Cubic Na3TeO4F from first principles

Na3TeO4F was derived from Tl3TeO4F (P-43m; itself a constructed crystal) by replacing Tl by Na.

Method
r2SCAN: meta-GGA DFT (VASP), gave the structure
HSE06: hybrid DFT (VASP), at the r2SCAN geometry
PBEsol: plane-wave DFT (VASP), relaxed for itself
SevenNet-0: machine-learned potential, relaxed for itself

Computing times, on virtual CPUs of a shared Intel Xeon server
Method | k-points | One run
r2SCAN (VASP) | 6×6×6 | 3.9 min on 1 CPU
PBEsol (VASP) | 6×6×6 | 71 s on 1 CPU
HLE17 (VASP) | 6×6×6 | 3.8 min on 1 CPU
revTPSS (VASP) | 6×6×6 | 6.2 min on 1 CPU
HSE06 (VASP) | 3×3×3 | 2.4 min on 2 CPUs
HSE06+BSE (VASP) | 5×5×5 | 6.2 min on 16 CPUs
SevenNet-0 | n/a | under 1 s on 1 CPU
One run is the wall time to compute the 9-atom cell from scratch, at fixed geometry with those k-points, plus any analysis of its bands, orbitals and charges, which differs between methods. The time of a method with +BSE in its name includes its semilocal bands and screening, but not the run whose gap it borrows.

Spin-orbit coupling is left out of the properties listed below, though the crystal holds Te.

Properties
Property | Method and value
Band gap (eV) | r2SCAN gives 3.14, HSE06 gives 4.40, PBEsol gives 2.43
Formation energy (eV/atom) | r2SCAN gives −1.785, PBEsol gives −1.637, SevenNet-0 gives −1.652
Volume per atom (Å³) | r2SCAN gives 15.15, PBEsol gives 15.40, SevenNet-0 gives 15.84
Harmonic-mean electron mass (m_e) | r2SCAN gives 0.594, PBEsol gives 0.561

In r2SCAN the gap is indirect; the valence edge is mainly F p and O p. HLE17 in the program VASP disagrees on the harmonic-mean electron mass, giving 0.944 m_e. Excitons were added by the Bethe-Salpeter equation (HSE06+BSE, in VASP), on r2SCAN bands moved rigidly to the gap of HSE06. In tests, such excitons' binding energies lay 10 to 90% above those of published calculations. The ions are held still. In a polar crystal their screening weakens the real binding, at times severalfold if it is well under 1 eV. HSE06's gap is often 1 to 3 eV too narrow in a wide-gap crystal, and about 1 eV in a thin film, which puts the excitons too low by as much, and an index up to 15% too high. In HSE06+BSE, the lowest direct exciton's binding energy is 2.05 eV and the lowest bright exciton's energy is 3.27 eV. The binding energy counts from the smallest direct gap, and that exciton is dark or weak.

Stability
At 0 K, SevenNet-0 finds it unstable against strain.

Structure
The crystal is cubic (P-43m). Its primitive cell in extended XYZ format, in Å:
9
Lattice="5.1472 0 0 0 5.1472 0 0 0 5.1472" pbc="T T T"
O 1.052 1.052 1.052
O 1.052 4.095 4.095
O 4.095 4.095 1.052
O 4.095 1.052 4.095
F 2.574 2.574 2.574
Te 0 0 0
Na 0 2.574 2.574
Na 2.574 0 2.574
Na 2.574 2.574 0

Na has 2 F at 2.57 and 4 O at 2.40 Å; Te has 4 O at 1.82 Å.